Crystal record: CaMgCuS3 (P-62c)

This crystal was modelled from CaMgZnS3 (P-6; itself a randomly generated crystal) by replacing Zn by Cu, then rearranging the Mg and Ca atoms into a pattern of space group P-62c.

How was it computed?
PBE: plane-wave DFT (VASP), gave the structure
PET-MAD-S 1.6: machine-learned potential, relaxed for itself

Computing times, on virtual CPUs of a shared server
Method | k-points | One run
PBE (VASP) | 6×6×5 | 3.5 min on 2 CPUs
PET-MAD-S 1.6 | n/a | under 1 s on 1 CPU
One run is the wall time to compute the 12-atom cell from scratch, at fixed geometry with those k-points, plus any analysis of its bands, orbitals and charges, which differs between methods.

A machine-learned potential finds that this structure, once disturbed, distorts and gains at least 44 meV per atom. The density of states is a broadened average over interpolated bands, and can be 20% or more from the value at the Fermi level itself. The orbitals' densities at the program's own Fermi level add up to more than the PBE density of states. Two such values in three are over 10% too low, and some by half. The formation energy's elemental references include the S8 molecule. The k-mesh alone can make changes of about 3% in the density of states, so its trend here is hardly resolved.

What does the calculation predict?
Property | Method and value
Formation energy (eV/atom) | PBE gives −1.015, PET-MAD-S 1.6 gives −1.223
Volume per atom (Å³) | PBE gives 21.26, PET-MAD-S 1.6 gives 20.89
Density of states within 0.4 eV of E_F (states/eV per atom) | PBE gives 0.52

It has no band gap in PBE, and the states at the Fermi level are mainly S p and Cu d.

What is known of its stability?
At 0 K, local-orbital PBEsol in the program SIESTA finds a vibration that is very soft or unstable. In PBE another ordering, of space group P-6, lies 32 meV/atom lower.

Where are the atoms?
Hexagonal, P-62c (No. 190), with a = 6.351 Å, c = 7.302 Å
Mg 2d (2/3, 1/3, 1/4)
Ca 2c (1/3, 2/3, 1/4)
S 6g (0, 0.6504, 0)
Cu 2a (0, 0, 0)